Relaxed surfaces of CaCoGeO4 (Pnma)

Miller indices refer to the conventional cell with roughly a = 11.4 Å, b = 6.5 Å, c = 5.1 Å. A slab's termination, or an adsorbate's site, needn't be the most stable one. Unless it was free, the lattice is the bulk crystal's, which may come from another functional.

A (201) slab (8 Ca, 8 Co, 8 Ge and 32 O atoms, net moment 28 μB), relaxed in r2SCAN with the first 14 atoms held:
56
Lattice="6.3748 0 0 0 15.0659 0 0 0 22.5026" pbc="T T F"
Ge 1.594 3.788 10.375
O 1.594 5.528 10.748
O 4.781 5.777 10.819
O 1.594 13.053 10.757
Ca 1.594 0.276 11.044
O 4.781 13.153 10.996
Co 0 11.734 11.251
Co 3.187 11.734 11.251
Ca 4.781 8.126 11.459
O 1.594 10.315 11.507
O 1.594 2.625 11.683
O 4.781 10.415 11.745
O 4.781 2.874 11.754
Ge 4.781 4.614 12.127
O 1.487 13.305 7.656
Co 2.862 14.478 7.908
Ca 4.745 11.319 7.967
O 4.555 13.541 8.08
O 4.819 6.21 8.199
O 1.64 6.211 8.286
Ge 4.823 8.049 8.308
Ge 1.546 12.332 9.098
O 0.168 11.239 9.194
O 2.917 11.215 9.161
Co 0.113 5.901 9.269
Co 3.158 5.889 9.292
O 0.15 3.841 9.369
O 3.064 3.821 9.4
Ca 1.617 9.153 9.416
O 3.409 0.344 9.488
Ca 4.822 2.435 9.555
O 3.454 7.979 9.553
O 6.173 7.957 9.592
O 6.142 0.411 9.724
Ge 4.871 14.337 9.65
O 2.954 7.991 12.778
O 2.985 0.445 12.911
Ca 1.634 5.967 12.947
Ge 1.683 9.131 12.852
O 0.266 0.423 12.95
O 0.222 8.058 13.015
O 3.337 4.561 13.134
O 6.251 4.581 13.102
Ca 4.804 14.315 13.086
Co 3.301 2.501 13.234
Co 6.346 2.513 13.211
O 3.355 12.229 13.309
O 6.104 12.253 13.342
Ge 4.733 11.136 13.404
Ge 1.636 0.353 14.195
O 4.828 2.192 14.217
O 1.632 2.192 14.304
O 1.368 9.927 14.423
Ca 1.558 12.149 14.535
Co 6.05 8.99 14.595
O 4.675 10.163 14.847

A (201) slab (8 Ca, 8 Co, 8 Ge and 32 O atoms, net moment 28 μB), relaxed in r2SCAN with the first 31 atoms held:
56
Lattice="6.3748 0 0 0 15.0659 0 0 0 22.5026" pbc="T T F"
O 1.487 13.305 6.406
Ca 4.745 11.319 6.717
Co 2.862 14.478 6.658
O 4.555 13.541 6.83
O 4.819 6.21 6.949
O 1.64 6.211 7.036
Ge 4.823 8.049 7.058
Ge 1.546 12.332 7.848
O 0.168 11.239 7.944
O 2.917 11.215 7.911
Co 0.113 5.901 8.019
Co 3.158 5.889 8.042
O 0.15 3.841 8.119
O 3.409 0.344 8.238
O 3.064 3.821 8.15
Ca 1.617 9.153 8.166
Ca 4.822 2.435 8.305
O 3.454 7.979 8.303
O 6.173 7.957 8.342
Ge 4.871 14.337 8.4
O 6.142 0.411 8.474
Ge 1.594 3.788 9.125
O 1.594 5.528 9.498
O 1.594 13.053 9.507
O 4.781 5.777 9.569
O 4.781 13.153 9.746
Ca 1.594 0.276 9.794
Co 0 11.734 10.001
Co 3.187 11.734 10.001
Ca 4.781 8.126 10.209
O 1.594 10.315 10.257
O 1.543 2.573 10.368
O 4.809 2.822 10.475
O 4.777 10.498 10.644
Ge 4.814 4.586 10.869
O 2.953 7.996 11.533
O 3.011 0.468 11.65
Ge 1.684 9.142 11.612
O 0.309 0.422 11.716
Ca 1.662 5.963 11.697
O 6.286 4.562 11.83
O 0.217 8.074 11.781
Ca 4.828 14.351 11.832
Co 0.037 2.495 11.927
O 3.358 4.528 11.856
Co 3.376 2.477 11.995
O 3.35 12.31 12.113
O 6.122 12.34 12.148
Ge 4.74 11.246 12.262
Ge 1.681 0.365 12.955
O 1.68 2.208 13.038
O 4.894 2.183 12.964
O 1.374 9.954 13.171
Co 6.036 9.04 13.338
Ca 1.564 12.179 13.344
O 4.724 10.26 13.698

A (201) slab with OH added as an adsorbate (8 Ca, 8 Co, 8 Ge, 1 H and 33 O atoms, net moment 27 μB), relaxed in r2SCAN with the first 31 atoms held:
58
Lattice="6.3748 0 0 0 15.0659 0 0 0 22.5026" pbc="T T F"
O 1.487 13.305 6.406
Ca 4.745 11.319 6.717
Co 2.862 14.478 6.658
O 4.555 13.541 6.83
O 4.819 6.21 6.949
O 1.64 6.211 7.036
Ge 4.823 8.049 7.058
Ge 1.546 12.332 7.848
O 0.168 11.239 7.944
O 2.917 11.215 7.911
Co 0.113 5.901 8.019
Co 3.158 5.889 8.042
O 0.15 3.841 8.119
O 3.409 0.344 8.238
O 3.064 3.821 8.15
Ca 1.617 9.153 8.166
Ca 4.822 2.435 8.305
O 3.454 7.979 8.303
O 6.173 7.957 8.342
Ge 4.871 14.337 8.4
O 6.142 0.411 8.474
Ge 1.594 3.788 9.125
O 1.594 5.528 9.498
O 1.594 13.053 9.507
O 4.781 5.777 9.569
O 4.781 13.153 9.746
Ca 1.594 0.276 9.794
Co 0 11.734 10.001
Co 3.187 11.734 10.001
Ca 4.781 8.126 10.209
O 1.594 10.315 10.257
O 1.494 2.545 10.355
O 4.903 2.906 10.478
O 4.725 10.45 10.583
Ge 4.856 4.649 10.898
O 3.203 0.533 11.506
O 2.963 8.028 11.545
Ge 1.696 9.187 11.64
Ca 1.752 6.018 11.693
O 0.241 8.111 11.815
O 3.436 4.502 11.937
O 6.314 4.724 11.881
Ca 4.958 14.298 11.913
Co 0.245 2.751 11.954
Co 3.759 2.476 12.079
O 6.066 12.204 12.082
O 3.361 12.309 12.051
Ge 4.675 11.152 12.222
O 0.772 14.601 12.159
Ge 2.013 0.525 12.812
O 5.188 1.79 12.9
O 1.9 2.215 13.149
O 1.402 10.047 13.173
Ca 1.534 12.393 13.203
Co 6.098 9.093 13.386
O 4.654 10.179 13.663
O 2.628 14.494 14.144
H 2.994 14.989 14.883

A (201) slab (8 Ca, 8 Co, 8 Ge and 32 O atoms, net moment 28 μB), relaxed in r2SCAN with the first 31 atoms held:
56
Lattice="6.3748 0 0 0 15.0659 0 0 0 22.5026" pbc="T T F"
O 1.487 13.305 6.406
Ca 4.745 11.319 6.717
Co 2.862 14.478 6.658
O 4.555 13.541 6.83
O 4.819 6.21 6.949
O 1.64 6.211 7.036
Ge 4.823 8.049 7.058
Ge 1.546 12.332 7.848
O 0.168 11.239 7.944
O 2.917 11.215 7.911
Co 0.113 5.901 8.019
Co 3.158 5.889 8.042
O 0.15 3.841 8.119
O 3.409 0.344 8.238
O 3.064 3.821 8.15
Ca 1.617 9.153 8.166
Ca 4.822 2.435 8.305
O 3.454 7.979 8.303
O 6.173 7.957 8.342
Ge 4.871 14.337 8.4
O 6.142 0.411 8.474
Ge 1.594 3.788 9.125
O 1.594 5.528 9.498
O 1.594 13.053 9.507
O 4.781 5.777 9.569
O 4.781 13.153 9.746
Ca 1.594 0.276 9.794
Co 0 11.734 10.001
Co 3.187 11.734 10.001
Ca 4.781 8.126 10.209
O 1.594 10.315 10.257
O 1.514 2.523 10.34
O 4.824 2.884 10.434
O 4.675 10.452 10.605
Ge 4.806 4.617 10.88
O 2.951 7.989 11.53
Ge 1.69 9.151 11.617
O 2.966 0.338 11.66
Ca 1.707 5.987 11.7
O 0.226 8.079 11.777
Co 0.196 2.698 11.929
O 3.382 4.472 11.907
O 6.274 4.661 11.853
Co 3.588 2.397 11.976
O 6.092 12.209 11.999
Ca 4.958 14.373 12.056
Ge 4.677 11.193 12.228
O 3.361 12.35 12.156
O 5.107 1.648 12.653
O 1.823 2.246 13.061
O 0.69 14.446 13.055
Ge 2.034 0.487 13.211
O 1.39 9.967 13.169
Co 6.064 9.052 13.346
Ca 1.471 12.267 13.27
O 4.71 10.228 13.676
